Relaxed structures from a DFT study of an O vacancy holding one H in amorphous Ga-Zn oxide (Ga:Zn = 1:1)

They can include metastable forms and reference structures, such as a clean host or a free molecule. Learned potentials proposed many of the starting structures, and made any amorphous part.

A periodic cell (Ga36HO89Zn36, charge +1), relaxed in r2SCAN:
162
Lattice="12.65 0 0 0 12.65 0 0 0 12.65" pbc="T T T"
O 8.92 12.183 0.031
O 5.411 3.402 0.102
O 7.208 10.082 0.104
O 5.631 0.481 0.447
O 10.189 9.314 0.412
Zn 10.781 0.093 0.539
Ga 6.56 8.384 0.512
O 11.205 6.589 0.669
Ga 3.951 12.325 0.738
Ga 9.177 3.061 0.822
Ga 3.98 4.274 0.877
O 4.271 10.511 0.942
O 10.691 1.998 0.996
Zn 9.561 7.554 1.016
Zn 7.061 11.855 0.985
O 2.615 3.014 1.091
Ga 6.121 2.112 1.2
Zn 2.535 9.485 1.176
O 1.206 5.891 1.256
Zn 11.719 9.926 1.276
O 0.925 10.647 1.274
O 9.441 4.625 1.671
O 7.87 2.135 1.789
O 4.039 5.67 2.036
Ga 12.125 5.661 1.954
O 11.354 11.869 2.147
O 0.634 1.202 2.25
O 6.176 8.308 2.314
O 3.384 0.312 2.391
Ga 2.397 1.842 2.484
Ga 11.724 2.257 2.459
Ga 2.41 6.433 2.506
Ga 0.526 12.005 2.473
O 2.393 8.266 2.659
O 5.293 2.438 2.849
O 12.337 3.966 2.75
O 9.152 7.226 2.928
O 6.419 11.929 2.863
Zn 5.528 6.592 2.951
Zn 5.251 10.101 3.017
Ga 8.593 5.384 3.086
O 11.69 9.239 3.126
O 6.744 5.089 3.264
O 8.793 10.1 3.402
Zn 5.066 0.533 3.45
O 11.859 6.47 3.638
Zn 10.434 10.971 3.583
Zn 8.473 1.839 3.653
Zn 7.713 8.522 3.809
Zn 0.89 9.286 3.767
Ga 10.673 7.887 3.869
O 10.678 2.219 4.023
Ga 6.052 3.593 4.14
O 2.033 5.645 4.142
O 1.001 11.274 4.082
O 9.085 0.114 4.158
O 2.246 2.468 4.183
Zn 1.056 3.942 4.224
O 3.707 10.319 4.176
Ga 7.685 11.371 4.186
Zn 3.371 8.513 4.604
O 6.453 9.856 4.602
Zn 10.985 4.152 4.714
O 9.247 4.797 4.683
O 4.636 7.003 4.725
O 7.314 2.622 5.066
Zn 0.505 6.519 5.191
O 4.418 0.768 5.294
Ga 10.595 0.799 5.28
O 4.588 3.823 5.258
O 7.573 7.335 5.318
O 1.533 8.279 5.315
O 11.101 11.596 5.331
Zn 3.556 5.479 5.366
Ga 3.518 2.357 5.498
Zn 3.357 11.556 5.538
O 10.55 8.455 5.617
O 12.574 4.474 5.694
Ga 0.307 11.804 5.711
O 7.251 11.95 5.923
O 12.434 1.039 6.001
Zn 8.342 5.73 6.121
Ga 5.962 7.043 6.083
Zn 6.175 10.014 6.45
Zn 5.687 0.225 6.642
O 1.926 12.313 6.612
O 9.556 1.38 6.773
Zn 10.726 10.215 6.752
Zn 7.824 2.742 6.907
O 6.535 5.466 6.936
O 2.557 2.539 7.11
O 12.499 6.896 7.132
Zn 0.955 8.587 7.144
O 0.126 10.451 7.127
O 4.665 11.214 7.054
Ga 1.164 1.268 7.232
O 3.067 5.682 7.202
Ga 10.716 7.43 7.151
Ga 8.456 12.526 7.168
O 5.169 8.208 7.279
O 9.781 5.913 7.361
Zn 0.001 4.943 7.557
O 9.427 11.194 7.837
O 7.035 1.029 7.862
Ga 2.961 4.133 8.211
Zn 3.472 7.333 8.174
O 7.011 9.951 8.2
O 10.359 8.81 8.327
Zn 10.258 2.207 8.438
O 2.128 8.622 8.643
Ga 1.014 11.264 8.591
O 8.574 3.398 8.653
Zn 5.945 5.358 8.726
O 0.433 0.459 8.791
O 11.406 3.775 8.803
Ga 4.332 11.046 8.836
O 1.296 4.316 8.892
Ga 8.705 9.671 8.857
Zn 9.846 4.997 8.996
Ga 6.021 8.523 9.028
O 4.517 4.102 9.143
O 2.651 11.588 9.325
O 4.969 6.917 9.521
Ga 6.522 0.813 9.658
O 7.712 8.021 9.668
O 4.99 12.579 9.672
O 10.39 1.009 9.899
O 4.846 9.677 9.915
O 0.336 10.311 10.031
Ga 0.084 3.725 10.13
Zn 11.25 9.423 10.104
H 7.749 0.035 10.32
Zn 3.232 0.493 10.321
Ga 12.106 0.707 10.408
O 6.261 2.47 10.368
Ga 7.769 3.523 10.369
O 7.132 5.227 10.376
Ga 1.423 8.608 10.41
O 9.492 10.175 10.467
O 9.876 6.064 10.626
O 3.164 2.327 10.728
O 12.308 7.921 10.779
Ga 4.639 3.366 10.871
Ga 8.143 6.716 10.866
O 2.395 7.062 10.918
O 0.303 2.208 11.094
Zn 9.018 0.815 11.198
Ga 4.176 6.717 11.172
O 12.609 5.016 11.402
Ga 11.476 6.465 11.496
O 8.759 2.745 11.695
Zn 4.244 9.68 11.725
O 3.689 4.987 11.794
O 2.268 9.597 11.824
O 12.107 12.25 11.849
Zn 1.127 11.228 11.893
Zn 1.647 5.709 12.018
O 2.56 0.059 12.221
Zn 1.903 2.024 12.175
Ga 8.962 10.341 12.189
O 5.003 7.915 12.286
O 7.933 7.255 12.619

A periodic cell (Ga36HO89Zn36, charge +1), relaxed in HSE06:
162
Lattice="12.65 0 0 0 12.65 0 0 0 12.65" pbc="T T T"
O 8.93 12.177 0.018
O 5.402 3.394 0.102
O 7.218 10.076 0.113
O 10.188 9.31 0.411
Zn 10.782 0.094 0.542
O 5.632 0.481 0.459
Ga 6.562 8.383 0.514
O 11.199 6.564 0.661
Ga 3.953 12.329 0.738
Ga 9.17 3.058 0.821
Ga 3.978 4.271 0.872
O 4.265 10.52 0.931
O 10.685 2.001 1.004
Zn 9.562 7.546 1.01
Zn 7.06 11.85 0.983
O 2.616 3.011 1.089
Ga 6.123 2.115 1.198
Zn 2.535 9.498 1.181
O 1.205 5.89 1.261
Zn 11.708 9.922 1.294
O 0.921 10.653 1.279
O 9.405 4.622 1.664
O 7.869 2.127 1.783
O 4.032 5.668 2.026
Ga 12.129 5.669 1.955
O 11.35 11.863 2.147
O 0.627 1.199 2.261
O 6.176 8.302 2.312
O 3.385 0.325 2.381
Ga 2.388 1.842 2.48
Ga 11.721 2.259 2.459
Ga 2.41 6.434 2.505
Ga 0.515 12.004 2.475
O 12.322 3.971 2.748
O 2.385 8.263 2.654
O 5.308 2.441 2.847
O 9.158 7.225 2.927
O 6.424 11.928 2.869
Zn 5.521 6.586 2.952
Zn 5.259 10.102 3.034
Ga 8.587 5.389 3.086
O 11.684 9.24 3.136
O 6.742 5.089 3.27
Zn 5.067 0.541 3.439
O 8.798 10.104 3.421
Zn 8.468 1.827 3.65
O 11.862 6.483 3.629
Zn 10.436 10.979 3.598
Zn 7.711 8.528 3.806
Zn 0.887 9.29 3.77
Ga 10.669 7.888 3.872
O 10.691 2.21 4.027
Ga 6.055 3.593 4.141
O 2.036 5.648 4.139
O 0.984 11.278 4.082
O 9.089 0.114 4.172
O 2.25 2.479 4.171
Zn 1.053 3.951 4.216
O 3.709 10.308 4.183
Ga 7.685 11.369 4.192
Zn 3.356 8.503 4.603
O 6.46 9.865 4.61
Zn 10.981 4.147 4.696
O 9.251 4.813 4.677
O 4.633 7 4.73
O 7.321 2.63 5.061
O 4.586 3.812 5.249
Zn 0.5 6.521 5.187
O 4.425 0.773 5.288
Ga 10.598 0.801 5.29
O 7.555 7.34 5.31
O 1.524 8.28 5.317
O 11.106 11.605 5.343
Zn 3.559 5.471 5.365
Ga 3.514 2.352 5.489
Zn 3.369 11.558 5.54
O 10.546 8.453 5.617
O 12.568 4.482 5.682
Ga 0.309 11.812 5.716
O 7.26 11.952 5.925
O 12.431 1.039 6.021
Zn 8.343 5.752 6.113
Ga 5.957 7.037 6.085
Zn 6.178 10.008 6.459
Zn 5.693 0.218 6.632
O 1.93 12.326 6.587
O 9.555 1.373 6.78
Zn 10.731 10.222 6.762
Zn 7.827 2.718 6.908
O 6.534 5.473 6.938
O 2.561 2.531 7.102
O 12.489 6.897 7.129
Zn 0.948 8.585 7.148
O 0.137 10.464 7.134
O 4.674 11.215 7.057
Ga 1.172 1.259 7.235
O 3.08 5.675 7.203
Ga 10.713 7.437 7.15
Ga 8.457 12.52 7.17
O 5.178 8.201 7.285
O 9.767 5.936 7.367
Zn 12.645 4.942 7.545
O 9.421 11.192 7.843
O 7.035 1.022 7.863
Ga 2.964 4.127 8.202
Zn 3.478 7.329 8.184
O 7.02 9.939 8.203
O 10.36 8.814 8.325
Zn 10.255 2.213 8.447
Ga 1.005 11.263 8.609
O 8.574 3.395 8.661
Zn 5.939 5.358 8.727
O 2.114 8.599 8.65
O 0.442 0.457 8.795
O 11.405 3.786 8.799
Ga 4.335 11.045 8.833
O 1.296 4.299 8.868
Ga 8.708 9.668 8.863
Zn 9.84 5.001 8.988
Ga 6.025 8.523 9.031
O 4.512 4.098 9.142
O 2.655 11.593 9.299
O 4.971 6.918 9.53
Ga 6.515 0.82 9.654
O 7.708 8.019 9.675
O 5 12.564 9.681
O 10.4 1.015 9.903
O 4.846 9.676 9.906
O 0.337 10.308 10.039
Ga 0.087 3.735 10.116
Zn 11.251 9.413 10.104
H 7.736 0.03 10.317
Zn 3.248 0.483 10.325
Ga 12.112 0.721 10.41
O 6.259 2.474 10.362
Ga 7.767 3.522 10.372
O 7.144 5.225 10.371
Ga 1.421 8.602 10.417
O 9.49 10.163 10.471
O 9.875 6.069 10.622
O 3.175 2.321 10.725
O 12.309 7.917 10.79
Ga 4.636 3.368 10.868
Ga 8.143 6.715 10.866
O 2.405 7.07 10.938
O 0.308 2.223 11.08
Zn 9.016 0.816 11.19
Ga 4.182 6.718 11.178
O 12.619 5.027 11.38
Ga 11.472 6.459 11.491
O 8.746 2.741 11.697
Zn 4.237 9.672 11.719
O 3.7 4.989 11.794
O 2.264 9.595 11.824
O 12.119 12.27 11.849
Zn 1.13 11.231 11.902
Zn 1.645 5.717 12.023
O 2.571 0.06 12.216
Zn 1.91 2.024 12.162
Ga 8.964 10.337 12.19
O 5.011 7.917 12.283
O 7.929 7.255 12.615

A periodic cell (Ga36HO89Zn36, net moment 1 μB), relaxed in r2SCAN:
162
Lattice="12.65 0 0 0 12.65 0 0 0 12.65" pbc="T T T"
O 7.921 7.269 0.021
O 5.389 3.456 0.15
O 7.208 10.094 0.098
Zn 10.743 0.11 0.445
O 10.156 9.367 0.397
O 5.625 0.496 0.496
Ga 6.555 8.415 0.547
O 11.201 6.628 0.664
Ga 3.943 12.333 0.72
Ga 9.187 3.066 0.852
Ga 3.941 4.27 0.926
O 4.278 10.527 0.921
O 10.681 1.978 1.016
Zn 9.568 7.613 1.02
Zn 7.06 11.871 0.977
O 2.576 3.006 1.079
Zn 2.548 9.497 1.148
Ga 6.132 2.143 1.183
Zn 11.723 9.934 1.227
O 0.929 10.649 1.226
O 1.173 5.877 1.252
O 9.511 4.638 1.683
O 7.856 2.196 1.842
Ga 12.079 5.637 1.938
O 4.005 5.684 2.066
O 11.353 11.875 2.061
O 0.626 1.195 2.259
O 3.354 0.293 2.37
O 6.178 8.351 2.359
Ga 0.524 11.998 2.432
Ga 2.391 1.835 2.478
Ga 11.708 2.226 2.477
Ga 2.365 6.446 2.499
O 2.395 8.279 2.639
O 12.317 3.947 2.743
O 5.226 2.454 2.801
Zn 5.505 6.623 2.941
O 9.141 7.261 2.931
O 6.447 11.912 2.89
Ga 8.593 5.409 3.046
O 11.699 9.246 3.089
Zn 5.296 10.124 3.082
O 6.738 5.127 3.18
Zn 5.063 0.527 3.385
O 8.823 10.094 3.531
Zn 10.424 11.036 3.506
O 11.86 6.471 3.614
Zn 0.899 9.286 3.74
Zn 8.466 1.883 3.752
Ga 10.691 7.897 3.84
Zn 7.721 8.53 3.877
Ga 6.026 3.619 4.033
O 1.043 11.27 4.031
O 9.088 0.123 4.136
O 10.676 2.201 4.05
O 2.005 5.645 4.134
O 2.264 2.492 4.165
Zn 1.04 3.928 4.207
O 3.745 10.293 4.224
Ga 7.712 11.412 4.273
O 9.262 4.83 4.633
Zn 3.376 8.491 4.614
Zn 10.97 4.123 4.698
O 4.645 6.971 4.748
O 6.502 9.896 4.678
O 7.277 2.746 5.034
O 4.376 0.741 5.2
O 4.598 3.839 5.224
Zn 0.485 6.503 5.185
O 11.17 11.595 5.245
Ga 10.608 0.773 5.316
O 1.532 8.267 5.288
Zn 3.514 5.459 5.353
O 7.55 7.282 5.351
Ga 3.546 2.354 5.477
O 10.612 8.374 5.62
Zn 3.423 11.557 5.579
O 12.556 4.452 5.675
Ga 0.361 11.805 5.665
O 12.5 1.033 5.945
O 7.292 12.051 6.035
Zn 8.436 5.744 6.101
Ga 5.956 6.945 6.116
Zn 6.234 10.076 6.511
Zn 5.708 0.368 6.583
Zn 10.835 10.123 6.588
O 1.951 12.285 6.642
O 9.628 1.232 6.827
Zn 7.137 3.248 6.962
O 6.601 5.313 6.994
O 2.577 2.533 7.085
O 12.571 6.848 7.132
Zn 0.999 8.571 7.131
O 0.18 10.431 7.078
O 4.745 11.281 7.082
Ga 1.176 1.271 7.222
O 3.095 5.658 7.205
Ga 10.795 7.37 7.181
O 9.858 5.845 7.343
O 5.207 8.114 7.312
Ga 8.569 12.419 7.318
Zn 12.596 4.871 7.544
O 9.504 10.923 7.645
O 6.155 1.791 7.734
Ga 2.952 4.108 8.216
Zn 3.494 7.299 8.2
O 7.052 9.896 8.222
Zn 10.077 2.25 8.418
O 10.421 8.648 8.419
Ga 1.103 11.291 8.536
O 2.156 8.596 8.635
O 8.474 3.479 8.704
H 7.874 0.11 8.766
O 0.438 0.455 8.767
O 11.35 3.767 8.808
Zn 5.951 5.374 8.822
Ga 8.774 9.563 8.808
O 1.264 4.242 8.86
Ga 4.449 11.121 8.872
Zn 9.794 4.997 9.03
Ga 6.041 8.511 9.053
O 4.474 4.174 9.2
O 2.736 11.644 9.306
Ga 6.491 1.063 9.414
O 4.976 6.928 9.578
O 7.731 7.987 9.683
O 5.159 12.554 9.822
O 10.322 1.013 9.868
O 4.863 9.676 9.906
O 0.399 10.326 9.968
Ga 0.034 3.714 10.12
Zn 11.297 9.459 10.074
Zn 3.357 0.519 10.339
Ga 12.044 0.709 10.348
Ga 7.746 3.556 10.449
Ga 1.45 8.623 10.4
O 9.511 10.194 10.409
O 6.224 2.531 10.515
O 7.096 5.264 10.475
O 9.875 6.088 10.646
O 3.152 2.348 10.729
O 12.336 7.973 10.834
Ga 4.605 3.416 10.917
Ga 8.147 6.723 10.924
O 2.395 7.07 10.932
Zn 8.819 0.853 11.063
O 0.25 2.197 11.083
Ga 4.17 6.73 11.222
O 12.598 5.036 11.37
Ga 11.482 6.501 11.49
O 8.795 2.807 11.73
Zn 4.275 9.712 11.713
O 3.651 5.008 11.847
O 2.296 9.621 11.798
Zn 1.136 11.25 11.837
O 12.086 12.231 11.781
Zn 1.634 5.701 12.014
Zn 1.865 2.013 12.143
Ga 8.944 10.376 12.117
O 2.563 0.07 12.195
O 4.993 7.934 12.333
O 8.87 12.22 12.583

A periodic cell (Ga36HO89Zn36, net moment 1 μB), relaxed in HSE06:
162
Lattice="12.65 0 0 0 12.65 0 0 0 12.65" pbc="T T T"
O 7.918 7.273 0.016
O 7.217 10.089 0.107
O 5.376 3.448 0.156
Zn 10.744 0.114 0.441
O 10.156 9.359 0.393
O 5.628 0.496 0.509
Ga 6.556 8.415 0.55
O 11.196 6.601 0.657
Ga 3.946 12.338 0.719
Ga 9.178 3.061 0.853
Ga 3.935 4.269 0.924
O 4.269 10.536 0.901
O 10.675 1.981 1.024
Zn 9.569 7.601 1.014
Zn 7.059 11.866 0.975
O 2.573 3.006 1.081
Zn 2.549 9.511 1.15
Ga 6.131 2.146 1.185
Zn 11.713 9.931 1.242
O 0.924 10.654 1.228
O 1.178 5.88 1.255
O 9.474 4.634 1.676
O 7.852 2.188 1.84
Ga 12.091 5.646 1.939
O 4 5.684 2.058
O 11.348 11.868 2.056
O 0.619 1.191 2.266
O 3.357 0.306 2.361
O 6.18 8.344 2.358
Ga 0.512 11.995 2.433
Ga 2.381 1.833 2.474
Ga 11.708 2.23 2.475
Ga 2.369 6.449 2.5
O 2.391 8.278 2.635
O 12.308 3.952 2.737
O 5.24 2.453 2.804
Zn 5.502 6.616 2.946
O 9.151 7.259 2.931
O 6.448 11.908 2.897
Ga 8.589 5.411 3.048
O 11.696 9.246 3.095
Zn 5.312 10.119 3.108
O 6.738 5.126 3.189
Zn 5.061 0.531 3.38
O 8.827 10.099 3.538
Zn 10.422 11.049 3.517
O 11.871 6.485 3.603
Zn 0.898 9.289 3.741
Zn 8.461 1.872 3.752
Ga 10.693 7.897 3.841
Zn 7.729 8.534 3.879
Ga 6.028 3.618 4.035
O 1.032 11.273 4.029
O 9.094 0.122 4.149
O 10.691 2.191 4.052
O 2.011 5.649 4.13
O 2.265 2.5 4.153
Zn 1.038 3.938 4.198
O 3.756 10.283 4.237
Ga 7.716 11.411 4.276
O 9.27 4.843 4.629
Zn 3.365 8.484 4.617
Zn 10.966 4.11 4.687
O 6.517 9.899 4.69
O 4.645 6.969 4.755
O 7.282 2.755 5.032
O 4.383 0.746 5.2
O 4.594 3.829 5.215
Zn 0.484 6.504 5.182
Ga 10.617 0.775 5.325
O 7.539 7.277 5.343
O 1.526 8.268 5.29
O 11.178 11.602 5.251
Zn 3.52 5.455 5.352
Ga 3.54 2.349 5.467
O 10.611 8.373 5.618
Zn 3.438 11.56 5.585
O 12.551 4.458 5.663
Ga 0.366 11.809 5.667
O 12.505 1.03 5.955
O 7.301 12.055 6.033
Zn 8.436 5.753 6.095
Ga 5.957 6.942 6.119
Zn 6.245 10.09 6.521
Zn 5.717 0.37 6.583
Zn 10.839 10.128 6.59
O 1.954 12.288 6.628
O 9.638 1.224 6.832
Zn 7.121 3.244 6.965
O 6.597 5.312 6.996
O 2.577 2.527 7.076
O 12.557 6.848 7.126
Zn 0.99 8.567 7.134
O 0.189 10.439 7.082
O 4.754 11.286 7.088
Ga 1.186 1.26 7.222
O 3.099 5.653 7.203
Ga 10.788 7.375 7.177
O 5.217 8.1 7.322
Ga 8.575 12.418 7.318
O 9.839 5.867 7.352
Zn 12.588 4.871 7.533
O 9.502 10.919 7.644
O 6.164 1.782 7.745
Ga 2.949 4.105 8.205
Zn 3.5 7.293 8.209
O 7.062 9.883 8.223
Zn 10.068 2.25 8.428
O 10.421 8.652 8.412
Ga 1.095 11.29 8.547
O 2.142 8.571 8.641
O 8.474 3.477 8.72
H 7.883 0.103 8.762
O 0.445 0.454 8.767
O 11.347 3.776 8.803
O 1.26 4.227 8.838
Zn 5.944 5.375 8.829
Ga 8.779 9.566 8.812
Ga 4.449 11.126 8.872
Zn 9.787 4.998 9.026
Ga 6.045 8.512 9.055
O 4.459 4.179 9.199
O 2.736 11.648 9.287
Ga 6.488 1.07 9.43
O 4.976 6.932 9.589
O 7.727 7.987 9.69
O 5.158 12.555 9.82
O 10.332 1.015 9.873
O 4.868 9.682 9.897
O 0.398 10.321 9.97
Ga 0.034 3.721 10.104
Zn 11.298 9.446 10.069
Zn 3.364 0.516 10.341
Ga 12.05 0.718 10.347
Ga 1.446 8.618 10.404
O 9.51 10.179 10.414
O 6.208 2.55 10.511
Ga 7.739 3.553 10.457
O 7.107 5.264 10.471
O 9.873 6.091 10.645
O 3.153 2.348 10.726
O 12.336 7.965 10.839
Ga 4.593 3.423 10.913
Ga 8.146 6.724 10.924
Zn 8.807 0.847 11.044
O 2.403 7.079 10.952
O 0.254 2.209 11.067
Ga 4.172 6.733 11.229
O 12.607 5.045 11.347
Ga 11.479 6.493 11.485
O 8.779 2.803 11.737
Zn 4.265 9.704 11.703
O 3.66 5.011 11.848
O 2.289 9.619 11.795
Zn 1.139 11.253 11.843
O 12.099 12.25 11.78
Zn 1.632 5.709 12.015
Zn 1.867 2.015 12.133
Ga 8.946 10.37 12.119
O 2.573 0.075 12.191
O 5 7.937 12.33
O 8.877 12.213 12.569

A periodic cell (Ga36HO89Zn36, charge -1), relaxed in r2SCAN:
162
Lattice="12.65 0 0 0 12.65 0 0 0 12.65" pbc="T T T"
O 5.416 3.406 0.079
O 7.955 7.256 0.056
O 7.257 10.072 0.121
O 9.007 12.14 0.135
O 5.686 0.434 0.401
O 10.25 9.323 0.432
Zn 10.847 0.108 0.531
Ga 6.584 8.403 0.567
O 11.236 6.598 0.725
Ga 3.967 12.312 0.699
Ga 9.237 3.038 0.912
Ga 3.986 4.217 0.929
O 4.292 10.507 0.92
Zn 9.608 7.59 1.048
Zn 7.149 11.838 1.035
O 10.756 1.978 1.079
Ga 6.188 2.088 1.094
O 2.611 2.976 1.135
Zn 2.574 9.474 1.192
O 1.187 5.835 1.289
Zn 11.778 9.951 1.295
O 0.985 10.655 1.29
O 9.613 4.585 1.778
O 7.862 2.179 1.866
Ga 12.104 5.593 2.003
O 4.041 5.623 2.098
O 11.444 11.884 2.159
O 3.367 0.263 2.34
O 0.708 1.208 2.394
O 6.202 8.366 2.381
Ga 2.392 6.386 2.526
Ga 0.623 12.007 2.51
Ga 2.499 1.856 2.601
Ga 11.772 2.217 2.557
O 5.176 2.425 2.644
O 2.407 8.229 2.66
O 12.379 3.931 2.867
Zn 5.523 6.636 2.939
O 6.457 11.89 2.891
O 6.789 5.15 3.023
O 9.172 7.263 2.955
Ga 8.644 5.412 3.082
O 11.717 9.236 3.14
Zn 5.328 10.1 3.139
Zn 5.067 0.5 3.378
O 8.809 10.122 3.5
Zn 10.434 11.029 3.546
O 11.868 6.46 3.664
Zn 8.503 1.871 3.776
Ga 6.019 3.631 3.774
Zn 0.913 9.251 3.776
Ga 10.709 7.887 3.891
Zn 7.765 8.534 3.91
O 10.68 2.189 4.09
O 1.09 11.227 4.104
O 9.102 0.11 4.181
O 2.013 5.622 4.168
O 2.456 2.502 4.295
O 3.771 10.246 4.254
Ga 7.709 11.427 4.304
Zn 1.137 3.837 4.369
Zn 3.363 8.46 4.636
Zn 11.008 4.119 4.711
O 9.299 4.854 4.684
O 4.659 6.981 4.741
O 6.545 9.886 4.74
O 7.222 2.791 4.86
O 4.324 0.607 5.116
O 4.703 3.907 5.08
Zn 0.499 6.47 5.223
Zn 3.549 5.436 5.338
O 7.549 7.216 5.318
O 1.533 8.241 5.331
O 11.156 11.56 5.301
Ga 10.624 0.758 5.363
Zn 3.404 11.548 5.58
Ga 3.795 2.311 5.716
O 12.579 4.45 5.735
O 10.549 8.405 5.651
Ga 0.35 11.757 5.711
O 12.517 0.997 5.923
O 7.222 12.122 6.028
Ga 5.954 6.997 6.114
Zn 8.431 5.697 6.166
Zn 6.38 3.463 6.539
Zn 6.23 10.139 6.561
Zn 5.647 0.391 6.683
Zn 10.749 10.18 6.708
O 1.931 12.243 6.715
O 9.681 1.246 6.864
O 6.554 5.366 7.024
O 5.149 2.161 7.112
O 2.441 2.601 7.102
O 0.143 10.405 7.127
O 4.719 11.283 7.144
Ga 1.161 1.264 7.221
O 3.145 5.621 7.195
O 12.526 6.863 7.158
Ga 10.752 7.401 7.206
Zn 0.977 8.56 7.171
O 5.211 8.127 7.337
Ga 8.462 12.565 7.357
O 9.788 5.914 7.458
Zn 12.627 4.89 7.603
O 9.4 11.062 7.734
Ga 2.952 4.089 8.246
Zn 3.506 7.254 8.214
O 7.027 9.912 8.284
H 7.478 0.56 8.42
O 10.405 8.761 8.387
Zn 10.053 2.236 8.497
Ga 1.084 11.292 8.553
O 2.161 8.544 8.658
O 0.421 0.455 8.786
O 11.421 3.752 8.829
O 8.596 3.486 8.893
Zn 5.999 5.36 8.893
Ga 8.752 9.644 8.872
Ga 4.421 11.097 8.927
O 1.314 4.398 8.968
Zn 9.843 4.969 9.107
Ga 6.043 8.496 9.088
O 4.459 4.241 9.255
O 2.706 11.617 9.352
O 4.987 6.922 9.605
O 7.732 7.978 9.727
O 4.854 9.65 9.945
O 5.08 12.539 9.89
O 10.343 1.008 9.97
O 0.404 10.302 9.989
Zn 11.307 9.436 10.101
Ga 0.084 3.721 10.155
Zn 3.279 0.546 10.303
Ga 6.653 0.592 10.399
Ga 12.073 0.715 10.394
O 6.202 2.44 10.38
Ga 1.459 8.597 10.423
Ga 7.731 3.47 10.501
O 9.537 10.18 10.478
O 7.091 5.216 10.555
O 3.124 2.362 10.736
O 9.899 6.104 10.702
O 12.343 7.938 10.831
Ga 4.637 3.352 10.878
Ga 8.151 6.69 10.953
O 2.41 7.063 10.988
O 0.297 2.196 11.112
Zn 8.868 0.712 11.164
Ga 4.184 6.694 11.25
O 12.603 5.006 11.447
Ga 11.506 6.483 11.55
Zn 4.269 9.667 11.746
O 8.723 2.737 11.847
O 2.289 9.595 11.835
O 12.145 12.232 11.829
O 3.649 4.992 11.89
Zn 1.172 11.234 11.863
Zn 1.659 5.663 12.046
O 2.579 0.065 12.196
Zn 1.893 2.007 12.21
Ga 9.016 10.345 12.205
O 5.022 7.9 12.362
